Relaxed crystal structures

TlVCl3 (P63/mmc), relaxed in r2SCANh:
{"group": "P6_3/mmc", "cell": {"a": 7.008, "c": 5.953}, "sites": [["Tl", "2d", "1/3", "2/3", 0.75], ["V", "2a", 0, 0, 0], ["Cl", "6h", 0.1629, 0.3258, 0.25]]}

VCl2 (P-3m1), relaxed in r2SCAN+U+rVV10:
{"group": "P-3m1", "cell": {"a": 3.585, "c": 5.802}, "sites": [["V", "1a", 0, 0, 0], ["Cl", "2d", "1/3", "2/3", 0.2395]]}

LiVCl3 (P6322), relaxed in r2SCAN+U+rVV10:
{"group": "P6_322", "cell": {"a": 6.2, "c": 5.925}, "sites": [["Li", "2c", "1/3", "2/3", 0.25], ["V", "2b", 0, 0, 0.25], ["Cl", "6g", 0.3213, 0, 0]]}

VCl3 (C2/c), relaxed in r2SCAN+U+rVV10:
{"group": "C2/c", "cell": {"a": 10.594, "b": 6.106, "c": 5.907, "beta": 90.83}, "sites": [["V", "4a", 0, 0, 0], ["Cl", "4e", 0, 0.3058, 0.25], ["Cl", "8f", 0.1529, 0.1533, 0.7447]]}

TlVCl3 (Pnma), relaxed in r2SCAN+U+rVV10:
{"group": "Pnma", "cell": {"a": 6.011, "b": 6.893, "c": 11.816}, "sites": [["Tl", "4c", 0.2399, 0.25, 0.0862], ["V", "4c", 0.0575, 0.25, 0.75], ["Cl", "4c", 0.3089, 0.25, 0.5837], ["Cl", "8d", 0.1916, 0.5032, 0.3342]]}

LiVCl3 (P-31m), relaxed in r2SCAN+U+rVV10:
{"group": "P-31m", "cell": {"a": 6.199, "c": 5.925}, "sites": [["Li", "2c", "1/3", "2/3", 0], ["V", "1a", 0, 0, 0], ["V", "1b", 0, 0, 0.5], ["Cl", "6k", 0.3224, 0, 0.2451]]}

LiV2Cl5 (C2221), relaxed in r2SCAN+U+rVV10:
{"group": "C222_1", "cell": {"a": 17.698, "b": 6.175, "c": 5.981}, "sites": [["Li", "4a", 0.3045, 0, 0], ["V", "4a", 0.0996, 0, 0], ["V", "4a", 0.9, 0, 0], ["Cl", "4b", 0, 0.1745, 0.25], ["Cl", "8c", 0.1953, 0.1624, 0.2482], ["Cl", "8c", 0.0994, 0.6855, 0.2545]]}

Li2VCl4 (Imma), relaxed in r2SCAN+U+rVV10:
{"group": "Imma", "cell": {"a": 7.248, "b": 7.294, "c": 10.408}, "sites": [["Li", "4e", 0, 0.25, 0.1392], ["Li", "4d", 0.25, 0.25, 0.75], ["V", "4b", 0, 0, 0.5], ["Cl", "8h", 0, 0.9861, 0.262], ["Cl", "8i", 0.2615, 0.25, 0.9979]]}
